Relaxed structures: amorphous SiO2/HfO2 with an oxide layer of 75% Na and 25% La

Each slab has the added oxide between SiO2 below and HfO2 above. Learned potentials melted, quenched and relaxed it. DFT then relaxed only its middle, for up to 12 steps.

A slab (Hf24La2Na6O102Si24), relaxed in r2SCAN:
158
Lattice="10.5 0 0 0 10.5 0 0 0 28" pbc="T T F"
O 7.79 6.24 5.211
O 10.41 6.859 5.201
O 4.939 6.402 5.263
O 6.233 4.165 5.436
O 9.533 4.225 5.541
O 2.525 7.428 5.586
O 0.733 9.463 5.572
O 2.498 0.951 5.751
O 7.831 2.153 5.833
Si 6.339 5.727 5.766
Si 9.263 5.832 5.794
O 10.414 1.648 5.858
Si 0.988 7.881 5.921
O 5.089 1.95 5.995
Si 1.001 0.464 6.199
Si 6.422 2.822 6.304
Si 9.294 2.764 6.267
Si 3.802 6.824 6.378
Si 3.625 1.691 6.663
O 2.949 3.075 7.149
O 4.55 7.909 7.343
O 3.467 5.588 7.411
O 6.349 5.993 7.373
O 9.305 6.053 7.418
O 0.857 7.606 7.524
O 0.977 0.293 7.805
O 1.061 4.887 7.761
O 7.126 8.416 7.848
O 3.947 0.714 7.896
O 9.174 3.035 7.891
O 6.599 3.22 7.891
Si 2.572 4.368 8.024
Si 5.906 7.375 8.078
Si 0.24 6.236 8.154
O 9.079 9.995 8.536
O 6.504 0.295 8.641
Si 7.905 3.385 8.868
Si 7.565 9.588 8.867
Si 4.957 0.539 9.127
Si 0.06 10.391 9.073
O 2.956 4.254 9.595
O 5.644 7.106 9.64
Na 5.373 4.73 9.69
O 7.764 4.828 9.673
O 0.19 6.356 9.731
O 0.795 9.21 9.928
O 10.24 1.125 10.005
O 4.471 9.736 9.964
O 4.679 1.829 10.093
O 8.066 2.399 10.113
O 7.407 8.898 10.333
Si 6.406 7.779 10.925
O 2.125 1.319 11.046
Si 9.074 1.541 11.098
Si 3.062 4.657 11.231
Si 7.857 5.095 11.348
Si 0.297 6.05 11.303
Si 3.639 1.759 11.385
O 4.165 5.723 11.531
Si 1.158 8.99 11.492
Si 4.214 9.518 11.556
O 1.535 5.069 11.688
O 7.193 6.595 11.656
O 9.434 5.345 11.76
O 2.762 8.852 11.792
O 8.188 0.529 11.879
O 3.592 3.268 11.962
O 0.557 7.527 11.998
O 5.371 8.457 12.008
O 10.192 2.238 12.145
O 7.116 4.031 12.21
O 4.33 0.509 12.257
Si 1.05 1.304 12.367
O 0.565 10.202 12.363
Na 6.673 1.494 13.242
O 1.871 1.74 13.615
Na 8.811 9.786 13.679
La 5.219 5.797 13.942
Na 8.687 4.069 14.104
Na 1.462 3.8 14.256
La 1.229 7.105 14.733
O 3.214 5.259 14.778
O 7.114 0.074 14.892
O 6.777 4.772 14.895
O 10.431 5.281 14.897
O 10.464 8.967 14.955
Na 3.334 1.985 15.23
O 5.121 6.088 16.546
O 1.746 0.629 16.613
O 4.834 0.823 16.595
O 1.755 3.409 16.563
O 8.603 3.542 16.648
O 4.996 8.779 16.631
Hf 6.66 10.075 16.647
O 4.99 3.525 16.663
O 8.521 6.138 16.686
O 1.848 8.564 16.684
O 1.545 5.971 16.787
Hf 0.064 9.805 16.756
Hf 3.363 4.868 16.917
Hf 6.821 4.872 16.91
Hf 10.196 4.949 16.925
O 8.546 9.118 16.882
Hf 3.368 10.052 17.218
O 10.096 1.104 17.755
O 6.979 1.134 17.937
Hf 1.561 2.178 18.108
Hf 5.061 2.209 18.168
Hf 8.583 2.321 18.234
Hf 5.133 7.43 18.207
Hf 8.502 7.544 18.205
Hf 1.608 7.331 18.321
O 3.4 6.274 18.429
O 6.814 6.309 18.45
O 10.264 6.352 18.453
O 3.308 1.05 18.581
O 3.312 3.563 18.632
O 6.793 3.578 18.642
O 10.393 3.557 18.627
O 0.002 8.855 18.593
O 6.74 8.826 18.67
O 3.361 8.784 18.757
O 1.589 2.426 20.333
O 5.087 2.425 20.333
O 8.588 2.425 20.334
O 1.586 7.676 20.334
O 5.088 7.676 20.336
O 8.588 7.676 20.336
O 8.589 4.949 20.532
O 1.591 4.951 20.526
O 5.088 4.95 20.529
O 1.589 10.201 20.529
O 5.091 10.2 20.528
O 8.588 10.2 20.533
Hf 3.339 3.836 20.818
Hf 6.837 3.837 20.817
Hf 10.34 3.837 20.817
Hf 3.339 9.088 20.818
Hf 6.838 9.086 20.822
Hf 10.339 9.086 20.82
Hf 1.59 1.173 21.916
Hf 5.089 1.171 21.916
Hf 8.589 1.172 21.918
Hf 1.59 6.421 21.916
Hf 5.088 6.421 21.918
Hf 8.59 6.421 21.918
O 3.34 0.025 22.342
O 6.838 0.024 22.347
O 10.339 0.024 22.343
O 3.338 2.465 22.289
O 6.835 2.464 22.288
O 10.339 2.463 22.287
O 3.339 5.274 22.345
O 6.837 5.275 22.342
O 10.342 5.272 22.342
O 3.335 7.715 22.288
O 6.838 7.714 22.294
O 10.339 7.711 22.291

A slab (Hf24La2Na6O102Si24), relaxed in r2SCAN:
158
Lattice="10.5 0 0 0 10.5 0 0 0 28" pbc="T T F"
O 7.074 5.351 5.045
O 8.519 3.264 5.116
O 4.987 6.878 5.205
O 9.658 9.838 5.236
O 0.181 1.954 5.384
O 0.359 4.674 5.396
O 10.15 7.222 5.407
O 5.812 2.971 5.483
O 3.707 4.437 5.519
O 2.232 6.563 5.474
O 7.643 7.976 5.485
Si 7.146 3.866 5.713
Si 6.57 6.749 5.695
Si 9.993 3.36 5.807
Si 3.713 6.039 5.867
Si 9.18 8.419 5.912
Si 0.029 0.477 6.036
Si 0.732 6.16 5.976
O 3.584 1.677 6.128
Si 4.358 3.107 6.217
O 1.559 10.446 6.244
Si 2.772 0.63 7.086
O 7.267 3.893 7.338
O 6.54 6.491 7.283
O 9.819 3.483 7.419
O 9.779 0.637 7.48
O 3.912 6.239 7.471
O 9.44 8.628 7.531
O 0.684 6.24 7.606
O 3.672 9.899 7.688
O 4.418 3.445 7.787
O 2.139 1.494 8.314
Si 8.556 4.02 8.293
Si 5.299 6.483 8.295
O 8.817 5.601 8.616
Si 9.726 9.904 8.557
Si 10.307 6.269 8.968
O 5.138 7.946 8.965
Si 4.467 9.431 9.056
Si 4.592 3.882 9.324
O 8.347 10.065 9.339
O 5.695 10.44 9.339
O 5.352 5.342 9.427
O 0.477 10.303 9.537
Si 1.329 1.185 9.679
O 8.144 3.276 9.667
O 10.114 7.566 9.846
O 0.628 2.619 9.93
O 3.07 3.934 9.861
O 0.692 5.237 9.903
O 5.515 2.966 10.296
Si 1.508 3.933 10.327
Si 7.052 10.278 10.276
O 3.506 9.3 10.393
Na 8.033 7.24 10.703
Si 7.104 2.796 10.846
O 2.304 0.999 10.97
O 7.27 1.193 11.044
O 6.973 9.094 11.312
Na 0.811 7.108 11.671
Si 2.915 10.169 11.693
O 1.676 3.966 11.911
Na 5.064 8.419 12.012
Na 4.096 2.389 12.319
O 7.315 3.471 12.266
O 1.726 9.295 12.421
O 4.045 0.044 12.741
O 10.131 5.317 13.007
Na 8.306 9.892 13.044
Si 0.718 4.113 13.219
O 10.449 2.771 13.562
O 8.118 7.732 13.749
O 5.01 7.247 13.763
O 0.637 7.616 14.017
Si 1.341 9.072 14.04
O 1.938 4.545 14.223
La 8.394 3.023 14.337
Hf 9.502 6.532 14.525
O 3.552 2.327 14.555
Na 3.016 6.684 14.628
O 0.345 10.178 14.648
O 7.705 0.804 14.703
Hf 6.489 7.327 14.847
O 2.66 8.96 14.933
Si 2.989 3.699 15.133
O 7.589 5.465 15.068
La 4.074 0.148 15.391
O 4.2 4.754 15.395
O 10.185 5.068 15.718
O 6.364 9.214 15.732
Si 7.333 0.024 16.073
O 9.751 1.96 16.503
Hf 0.287 0.238 16.586
O 2.213 3.625 16.593
O 8.88 7.223 16.594
O 2.199 0.901 16.735
O 6.177 1.024 16.768
O 5.823 6.697 16.823
O 8.743 10.01 16.811
O 2.43 6.311 16.989
Hf 7.712 5.501 17.143
Hf 4.345 5.189 17.325
O 6.256 4.096 17.441
Hf 0.733 5.063 17.361
O 3.923 8.916 17.835
O 0.57 8.99 17.772
O 9.103 4.403 17.925
Hf 2.371 2.256 18.27
Hf 5.767 2.284 18.342
Hf 2.252 7.86 18.297
Hf 9.022 8.31 18.274
Hf 9.479 2.518 18.403
O 4.012 3.589 18.415
Hf 5.665 8.08 18.39
O 7.27 9.174 18.604
O 0.822 3.599 18.664
O 0.509 1.116 18.766
O 4.104 1.174 18.832
O 0.551 6.553 18.782
O 7.585 6.649 18.812
O 7.644 1.695 18.855
O 4.14 6.556 18.88
O 2.32 2.478 20.469
O 5.825 2.475 20.469
O 9.323 2.478 20.472
O 2.32 7.729 20.471
O 5.825 7.725 20.466
O 9.326 7.726 20.466
O 2.324 5.199 20.666
O 5.823 5.198 20.659
O 9.324 5.198 20.668
O 5.824 10.447 20.662
O 9.323 10.449 20.663
O 2.322 10.451 20.668
Hf 7.574 6.312 20.949
Hf 0.572 1.065 20.955
Hf 4.074 1.063 20.951
Hf 7.574 1.065 20.953
Hf 0.574 6.314 20.954
Hf 4.074 6.313 20.95
Hf 2.323 3.727 22.055
Hf 5.823 3.727 22.052
Hf 9.323 3.727 22.058
Hf 2.322 8.977 22.056
Hf 5.824 8.975 22.052
Hf 9.322 8.976 22.052
O 0.573 2.432 22.429
O 4.073 2.43 22.423
O 7.574 2.432 22.428
O 0.571 7.682 22.429
O 4.075 7.68 22.424
O 7.574 7.681 22.422
O 0.574 4.875 22.482
O 4.074 4.872 22.477
O 7.57 4.875 22.479
O 0.57 10.125 22.48
O 4.074 10.122 22.478
O 7.572 10.123 22.479

A slab (Hf24La2Na6O102Si24), relaxed in r2SCAN:
158
Lattice="10.5 0 0 0 10.5 0 0 0 28" pbc="T T F"
O 1.726 0.815 5.05
O 8.563 4.352 5.104
O 4.494 1.259 5.249
O 8.873 7.211 5.183
O 9.904 9.843 5.171
O 7.326 1.817 5.374
O 9.898 2.016 5.408
O 2.766 3.223 5.431
Si 0.227 0.651 5.712
Si 2.967 1.622 5.742
O 5.592 3.574 5.655
O 6.58 5.995 5.713
Si 8.563 2.838 5.79
Si 8.208 5.837 5.76
Si 5.797 2.002 5.917
O 1.761 5.754 5.936
Si 9.53 8.482 5.999
Si 2.728 4.519 6.385
Si 5.654 4.928 6.521
O 4.114 5.325 6.646
O 0.451 7.987 6.553
Si 1.43 6.865 7.087
O 8.553 8.902 7.212
O 0.432 0.506 7.328
O 2.876 1.287 7.337
O 8.64 5.703 7.331
O 8.455 3.114 7.403
O 5.712 1.647 7.488
O 2.737 7.598 7.717
O 2.188 3.916 7.8
O 6.353 4.644 7.967
Si 7.969 4.474 8.177
Si 1.719 0.686 8.312
O 0.811 6.047 8.339
O 6.681 10.021 8.63
Si 8.082 9.222 8.71
Si 6.284 1.052 8.873
O 1.994 9.763 8.903
Si 1.571 4.754 9.077
Si 2.615 8.327 9.165
O 7.668 1.714 9.46
O 9.398 9.928 9.457
O 1.532 1.708 9.557
O 7.793 7.94 9.591
O 8.338 4.558 9.721
Na 9.603 6.818 9.802
O 0.352 4.116 9.896
O 3.97 8.639 9.997
O 5.248 1.224 10.105
O 1.506 7.626 10.14
O 2.7 5.096 10.173
Si 9.521 4.185 10.801
Na 5.972 7.52 10.827
O 4.611 3.583 10.939
Si 8.053 1.7 11.026
Si 9.684 9.887 11.045
Si 1.681 1.245 11.108
O 3.116 0.51 11.234
O 9.31 2.655 11.335
O 0.483 0.233 11.408
Si 5.208 2.185 11.449
Si 3.784 9.505 11.417
Si 3.707 4.849 11.46
O 8.393 0.216 11.679
Si 1.246 7.9 11.731
O 10.137 8.453 11.733
O 6.826 2.356 11.826
O 4.567 6.088 11.891
O 9.427 5.237 11.966
O 2.463 8.862 12.149
O 1.526 2.355 12.241
O 5.074 9.432 12.291
O 1.317 6.663 12.696
O 4.693 1.83 12.921
O 3.012 4.267 12.876
Na 6.468 0.314 13.431
Si 1.867 3.277 13.55
Na 8.825 3.269 13.657
Na 3.555 7.149 13.662
Na 3.197 0.291 13.816
O 0.569 4.056 14.091
La 10.115 6.147 14.076
La 5.057 3.611 14.48
O 7.25 2.093 14.75
O 2.545 2.371 14.738
O 8.081 5.235 14.844
O 2.632 8.884 14.792
O 3.671 5.377 15.374
O 4.466 2.652 16.459
O 1.005 7.11 16.461
O 8.868 7.468 16.529
O 8.801 0.065 16.621
O 1.064 0.371 16.572
Hf 7.527 1.796 16.601
Hf 2.181 9.031 16.557
O 6.303 0.117 16.687
Hf 7.636 5.65 16.671
O 6.333 7.271 16.68
O 6.692 3.818 16.761
Hf 2.529 1.925 16.895
O 1.592 3.81 16.923
Hf 2.521 5.711 16.864
O 3.517 0.008 17.069
Hf 7.613 8.989 17.167
O 3.418 7.623 17.428
O 9.265 2.325 17.639
O 9.257 5.298 17.828
Hf 10.249 0.286 18.082
Hf 10.256 7.259 18.12
Hf 5.03 0.42 18.248
Hf 5.169 3.623 18.178
Hf 0.056 3.765 18.232
O 3.96 5.256 18.212
Hf 5.106 7.05 18.258
O 0.986 8.989 18.52
O 6.446 1.932 18.619
O 3.789 2.065 18.642
O 8.956 8.967 18.61
O 1.092 1.912 18.662
O 6.444 5.497 18.682
O 1.11 5.629 18.706
O 6.072 8.976 18.669
O 5.186 0.232 20.326
O 10.437 0.23 20.32
O 5.19 3.731 20.325
O 10.44 3.731 20.319
O 5.187 7.233 20.325
O 10.438 7.232 20.32
O 2.465 0.232 20.52
O 7.714 0.232 20.523
O 2.469 3.732 20.519
O 7.717 3.732 20.522
O 2.466 7.231 20.519
O 7.715 7.234 20.523
Hf 1.354 1.982 20.803
Hf 6.604 1.983 20.811
Hf 1.356 5.48 20.804
Hf 6.605 5.482 20.809
Hf 1.353 8.981 20.804
Hf 6.602 8.983 20.812
Hf 3.937 0.231 21.91
Hf 9.191 0.231 21.907
Hf 3.94 3.73 21.909
Hf 9.192 3.731 21.907
Hf 3.938 7.23 21.909
Hf 9.191 7.232 21.907
O 2.793 1.982 22.332
O 5.235 1.981 22.282
O 8.045 1.983 22.335
O 10.486 1.982 22.275
O 2.794 5.481 22.333
O 5.235 5.481 22.279
O 8.047 5.484 22.334
O 10.487 5.479 22.274
O 2.793 8.981 22.331
O 5.234 8.981 22.284
O 8.046 8.984 22.336
O 10.486 8.982 22.277

A slab (Hf24La2Na6O102Si24), relaxed in r2SCAN:
158
Lattice="10.5 0 0 0 10.5 0 0 0 28" pbc="T T F"
O 9.453 1.031 5.041
O 0.976 9.902 5.033
O 2.692 1.472 5.054
O 9.105 8.671 5.24
O 3.424 9.337 5.226
O 3.265 4.152 5.276
O 4.354 6.725 5.299
O 8.498 3.562 5.423
Si 9.963 10.041 5.553
Si 2.359 10.477 5.648
O 0.69 3.065 5.671
O 5.934 4.643 5.711
Si 9.647 2.476 5.836
Si 2.338 2.895 5.804
O 8.193 6.123 5.767
Si 4.397 5.188 5.914
Si 4.208 8.184 6.046
Si 7.524 4.675 6.151
O 5.645 8.907 6.325
Si 8.807 7.499 6.373
O 10.143 7.243 7.236
O 9.979 10.101 7.175
O 2.252 0.192 7.28
O 9.347 2.107 7.399
O 2.799 2.696 7.36
O 3.351 7.867 7.399
O 7.481 0.161 7.527
O 3.961 5.355 7.482
O 7.769 8.031 7.48
Si 6.704 9.219 7.51
O 7.533 4.379 7.737
Si 9.003 0.622 7.956
Si 2.952 1.328 8.225
Si 3.072 6.487 8.235
O 1.5 6.109 8.368
O 4.458 0.77 8.489
Si 10.485 6.653 8.7
O 5.954 9.135 8.941
Si 8.649 4.113 9.048
O 9.324 5.58 9.034
O 1.723 1.493 9.298
O 9.605 0.731 9.461
O 10.025 3.273 9.458
Na 6.572 6.631 9.626
O 3.746 6.719 9.694
Si 4.923 10.194 9.655
Si 0.23 1.878 9.929
O 10.37 7.673 9.931
O 3.606 9.346 10.03
O 7.56 3.739 10.148
Na 1.247 9.591 10.241
O 5.612 0.419 10.893
Si 3.573 7.905 10.871
O 7.997 7.737 11.291
Si 9.605 8.085 11.421
O 0.642 1.795 11.477
O 3.375 1.501 11.636
O 2.225 7.849 11.632
Si 6.911 3.89 11.657
O 6.287 5.395 11.662
O 4.947 7.834 11.718
O 5.618 2.881 11.786
O 10.118 9.513 11.759
O 2.234 3.896 11.933
Na 1.392 5.846 12.01
Si 4.962 1.394 12.07
Si 2.053 2.359 12.184
Na 4.2 4.588 12.544
O 10.084 6.961 12.55
Hf 6.562 7.25 12.622
O 7.986 3.611 12.784
Na 1.264 9.995 13.261
O 5.212 0.842 13.532
O 1.918 1.87 13.728
O 6.753 8.54 14.138
Si 10.246 7.18 14.175
O 6.458 6.039 14.33
O 1.352 7.094 14.474
O 9.503 8.492 14.742
O 3.566 4.301 14.804
O 9.302 6.016 14.82
O 2.903 9.33 14.783
La 8.26 3.92 14.967
Hf 2.201 2.94 15.376
O 0.083 3.311 15.425
Si 2.484 7.902 15.378
La 5.11 9.997 15.392
O 3.87 7.073 15.601
Hf 7.796 7.438 15.566
Hf 5.002 5.394 15.712
O 6.002 3.555 15.77
O 3.546 1.81 16.472
O 7.125 5.737 16.747
Na 10.286 9.755 16.691
O 1.755 8.114 16.832
O 6.726 8.513 16.847
O 1.077 1.423 17.01
O 6.2 1.039 17.107
O 1.823 4.232 17.063
Hf 5.158 2.701 17.322
O 9.332 7.614 17.255
Hf 10.463 3.099 17.409
O 8.639 2.406 17.537
O 4.433 4.837 17.629
O 9.55 4.951 17.829
O 3.487 9.987 18.227
Si 9.918 6.487 18.27
O 8.754 10.062 18.4
Hf 2.381 1.155 18.48
Hf 7.53 1.066 18.626
Hf 7.392 5.097 18.644
Hf 2.768 4.412 18.732
Hf 7.594 8.427 18.67
Hf 2.237 8.58 18.669
O 3.69 2.696 18.917
O 6.451 3.162 18.991
O 0.92 6.634 18.978
O 1.054 10.04 19.102
O 1.094 3.016 19.176
O 6.225 6.587 19.174
O 6.332 9.958 19.238
O 8.738 6.629 19.385
O 2.21 1.297 20.786
O 7.461 1.296 20.787
O 2.21 4.79 20.784
O 7.459 4.793 20.789
O 2.208 8.295 20.781
O 7.457 8.294 20.787
O 4.932 1.291 20.975
O 10.182 1.299 20.982
O 4.931 4.788 20.98
O 10.18 4.794 20.98
O 4.93 8.29 20.978
O 10.18 8.295 20.982
Hf 0.799 3.047 21.27
Hf 6.05 3.041 21.269
Hf 0.794 6.544 21.265
Hf 6.045 6.54 21.269
Hf 0.796 10.046 21.268
Hf 6.047 10.042 21.268
Hf 3.464 1.29 22.369
Hf 8.713 1.296 22.373
Hf 3.461 4.788 22.37
Hf 8.712 4.793 22.373
Hf 3.459 8.29 22.367
Hf 8.709 8.293 22.372
O 2.169 3.045 22.745
O 7.418 3.044 22.745
O 2.165 6.545 22.737
O 7.414 6.547 22.744
O 2.166 10.041 22.741
O 7.415 10.044 22.744
O 4.611 3.037 22.794
O 9.861 3.047 22.798
O 4.606 6.538 22.793
O 9.857 6.543 22.794
O 4.608 10.04 22.791
O 9.857 10.046 22.793

A slab (Hf24La2Na6O102Si24), relaxed in r2SCAN:
158
Lattice="10.5 0 0 0 10.5 0 0 0 29" pbc="T T F"
O 9.097 1.572 5.496
O 8.231 4.339 5.585
O 7.171 6.848 5.586
O 8.261 9.441 5.642
O 0.413 10.182 5.886
Si 9.341 0.075 6.147
O 3.192 10.084 6.237
Si 8.939 3.014 6.288
O 5.529 4.785 6.257
Si 7.1 5.345 6.267
Si 7.196 8.347 6.274
O 5.653 8.899 6.292
O 5.599 0.946 6.471
O 2.897 3.779 6.71
O 10.487 3.394 6.799
Si 4.717 10.113 6.857
Si 1.708 10.411 6.869
O 1.726 1.472 7.308
O 7.702 2.66 7.312
Si 4.393 4.19 7.315
Si 1.526 3.075 7.373
Si 6.295 1.896 7.609
O 9.164 0.213 7.765
O 7.541 5.536 7.826
O 7.702 8.119 7.804
O 5.116 2.912 8.011
O 1.435 9.415 8.126
O 4.138 5.215 8.548
O 4.487 10.1 8.466
O 6.744 0.899 8.8
Si 7.386 6.855 8.77
O 1.603 3.578 8.906
Si 8.28 0.438 9.085
O 5.848 6.997 9.269
Si 1.237 9.624 9.707
Si 4.696 6.027 9.814
O 8.771 1.641 10.03
O 8.452 6.95 9.995
O 0.262 8.38 10.026
O 8.394 9.596 10.02
Si 4.245 10.227 10.062
O 0.544 0.473 10.315
O 4.45 1.339 10.319
O 2.7 9.723 10.37
Si 1.51 3.592 10.522
O 3.495 6.846 10.531
Si 9.224 8.306 10.557
O 5.394 5.024 10.87
Si 10.018 1.521 11.042
O 0.075 3.039 10.993
O 1.622 5.111 10.983
O 5.086 9.461 11.201
O 2.571 2.703 11.358
Si 3.977 1.974 11.723
Si 2.546 6.223 11.709
Na 8.282 4.72 12.041
O 9.399 8.201 12.144
O 1.476 7.224 12.374
O 9.648 1.083 12.544
O 4.824 3.119 12.52
Si 5.102 4.767 12.469
O 3.856 0.725 12.739
O 3.601 5.473 12.737
Si 4.713 9.701 12.847
Na 1.836 9.976 12.87
Si 0.006 7.452 13.148
O 9.777 5.972 13.274
O 6.34 5.138 13.363
O 3.659 8.712 13.475
O 6.09 9.914 13.619
O 9.78 3.384 13.659
Si 10.109 1.791 14.006
O 1.169 1.454 14.185
Si 10.156 4.801 14.406
O 0.288 8.316 14.429
La 2.908 3.181 14.786
O 1.194 4.874 14.767
Na 2.769 6.81 14.838
Na 7.585 6.798 14.778
O 9.205 1.319 15.257
La 6.702 0.68 15.379
Na 6.373 4.065 15.477
O 9.05 5.058 15.54
Na 1.321 9.99 15.531
O 4.666 1.764 15.601
O 4.157 4.949 15.587
O 7.535 2.626 16.951
O 2.52 2.886 17.03
O 8.166 7.028 17.208
O 2.924 7.076 17.219
O 8.088 10.225 17.187
O 5.453 6.999 17.31
O 2.901 10.278 17.258
O 5.459 10.288 17.316
O 10.316 3.373 17.395
O 0.182 6.962 17.366
O 0.115 10.326 17.358
Hf 9.301 1.563 17.486
Hf 4.196 5.32 17.512
Hf 9.473 5.302 17.52
Hf 4.094 1.579 17.583
O 5.1 3.44 17.651
Hf 9.38 8.63 17.753
Hf 4.107 8.66 17.787
O 7.882 4.97 18.695
Hf 6.733 3.225 18.793
Hf 1.436 3.278 18.752
O 2.613 5.035 18.765
Hf 6.801 6.847 18.826
Hf 1.573 6.86 18.834
Hf 6.827 10.343 18.892
Hf 1.539 10.399 18.869
O 8.018 1.535 19.113
O 2.682 1.597 19.143
O 0.154 1.582 19.229
O 2.71 8.627 19.216
O 7.98 8.611 19.197
O 5.442 1.506 19.263
O 0.166 5.162 19.267
O 5.445 5.274 19.301
O 0.187 8.614 19.323
O 5.443 8.615 19.323
O 1.33 3.357 20.961
O 6.581 3.351 20.967
O 1.33 6.855 20.965
O 6.58 6.855 20.966
O 1.328 10.353 20.96
O 6.58 10.361 20.967
O 4.053 3.354 21.16
O 9.303 3.356 21.158
O 4.053 6.854 21.16
O 9.301 6.856 21.159
O 4.052 10.356 21.156
O 9.301 10.355 21.156
Hf 10.417 1.606 21.442
Hf 5.167 5.104 21.45
Hf 10.418 5.106 21.448
Hf 5.167 8.607 21.447
Hf 10.418 8.605 21.446
Hf 5.17 1.605 21.452
Hf 2.58 3.353 22.548
Hf 2.582 6.854 22.549
Hf 7.832 6.855 22.55
Hf 2.581 10.354 22.545
Hf 7.833 3.354 22.551
Hf 7.833 10.355 22.55
O 1.287 1.606 22.915
O 6.538 1.608 22.93
O 1.287 5.105 22.923
O 6.538 5.106 22.922
O 1.287 8.609 22.92
O 6.537 8.609 22.92
O 3.728 1.603 22.974
O 8.981 1.604 22.971
O 3.728 5.103 22.974
O 8.979 5.105 22.974
O 3.728 8.604 22.971
O 8.979 8.605 22.974

A slab (Hf24La2Na6O102Si24), relaxed in r2SCAN:
158
Lattice="10.5 0 0 0 10.5 0 0 0 29" pbc="T T F"
O 8.393 4.509 5.443
O 8.244 7.063 5.433
O 7.973 9.884 5.517
O 0.347 5.81 5.654
O 7.394 2.097 5.785
O 5.726 4.216 5.918
O 3.001 4.612 5.947
Si 9.213 5.822 5.969
O 9.852 1.128 6.121
Si 7.237 3.66 6.221
Si 8.248 0.815 6.293
Si 8.273 8.459 6.274
O 0.649 3.451 6.364
Si 1.443 4.853 6.457
O 4.195 2.248 6.554
Si 4.308 3.884 6.641
O 9.821 8.393 6.711
Si 0.405 1.994 7.001
O 1.873 1.411 7.252
O 1.326 9.439 7.521
Si 3.43 1.327 7.642
O 9.158 5.789 7.596
O 7.431 8.527 7.69
O 3.8 10.243 7.746
O 7.784 0.582 7.847
O 7.485 3.846 7.834
O 1.698 5.361 7.988
Si 0.031 8.687 8.114
O 4.382 4.26 8.245
O 3.086 7.684 8.308
O 10.147 2.132 8.397
Si 2.68 9.255 8.369
Si 8.338 4.94 8.692
Si 7.905 9.722 8.728
Si 1.965 6.646 8.927
O 0.535 7.417 8.984
Na 5.594 7.373 9.001
O 3.798 1.893 9.114
O 9.495 9.501 9.058
O 7.398 5.931 9.547
Si 4.393 3.303 9.651
O 9.243 4.12 9.754
Si 9.848 2.604 9.887
O 2.525 9.773 9.871
O 6.823 9.852 9.896
O 5.811 3.218 10.398
O 2.418 6.619 10.514
O 8.937 1.518 10.645
O 0.766 2.824 10.587
O 3.227 3.67 10.706
O 0.244 10.304 11.029
O 6.655 7.717 11.14
Si 7.389 6.258 11.206
Si 1.815 10.22 11.255
Si 6.849 9.294 11.446
Si 2.101 2.81 11.52
Si 9.455 0.452 11.791
O 2.393 1.171 11.794
Na 10.349 4.886 11.845
O 6.324 5.245 11.882
O 8.782 6.362 11.9
Si 6.321 3.559 11.999
O 8.284 9.802 12.009
Si 2.484 7.317 12.073
O 1.988 8.903 12.183
O 5.568 9.681 12.344
O 7.79 3.172 12.482
O 4.015 7.502 12.596
O 1.699 3.685 12.765
O 5.174 3.077 13.015
O 1.505 6.457 12.999
O 9.994 0.987 13.172
Na 9.863 7.585 13.444
Si 4.875 8.627 13.451
Na 7.731 5.246 13.828
O 6.082 7.925 14.235
Na 1.65 0.872 14.312
O 9.946 4.741 14.538
Hf 1.504 4.859 14.455
O 3.988 9.522 14.495
La 9.213 2.503 14.779
O 3.473 5.048 15.101
O 1.483 3.02 15.188
O 8.572 6.873 15.151
La 5.211 2.807 15.258
O 7.26 3.404 15.414
Hf 7.191 8.133 15.912
O 8.189 9.798 15.917
O 0.955 6.133 16.12
O 0.154 1.032 16.31
O 2.977 1.122 16.388
Hf 9.439 5.599 16.507
Hf 4.084 9.989 16.46
Si 3.716 5.129 16.69
O 5.284 4.716 16.947
O 5.614 0.759 16.955
O 10.198 3.643 16.997
Hf 1.539 2.404 17.058
O 5.418 8.485 17.09
O 10.218 8.401 17.294
O 2.896 3.904 17.378
O 3.39 6.533 17.39
O 7.692 6.839 17.444
Hf 9.563 10.319 17.4
Hf 1.414 7.33 17.718
O 2.857 8.982 17.735
O 8.437 1.511 18.129
O 8.152 4.53 18.084
O 10.257 6.207 18.475
Hf 6.316 4.655 18.644
Hf 6.596 0.69 18.684
O 8.008 9.546 18.694
Hf 9.416 3.116 18.776
Hf 8.784 7.669 18.85
Hf 4.363 7.994 18.853
O 0.277 10.252 19.046
O 0.848 2.708 19.177
O 6.026 2.733 19.172
O 5.44 6.355 19.29
Na 2.64 4.586 19.378
O 5.461 9.714 19.51
O 2.112 6.951 19.573
O 7.683 7.03 20.385
O 9.947 8.077 20.572
O 9.368 3.97 20.675
O 4.274 4.513 20.877
O 4.292 1.134 21.037
O 6.905 1.132 20.986
O 9.612 1.236 21.014
O 6.802 4.579 20.995
O 4.342 7.983 21.001
Hf 0.199 10.043 20.951
O 1.52 4.606 21.22
Hf 0.851 6.602 21.202
Hf 5.782 2.86 21.372
Hf 5.888 6.393 21.402
O 1.592 0.947 21.544
Hf 0.45 2.804 21.479
O 1.614 8.551 21.75
Hf 5.689 10.072 21.715
Hf 8.463 7.815 22.074
O 6.487 8.341 22.204
Hf 8.374 4.506 22.398
O 9.767 6.239 22.41
Hf 3.068 4.609 22.522
O 9.202 9.714 22.513
Hf 8.242 1.193 22.551
Hf 3.167 1.329 22.683
Hf 3.308 7.955 22.659
O 4.415 2.93 22.913
O 7.136 2.945 22.881
O 4.493 6.221 22.921
O 7.337 6.18 22.9
O 9.611 2.863 23.032
O 2.038 6.364 22.963
O 1.937 2.939 23.085
O 3.869 9.91 23.108
O 6.626 0.25 23.29
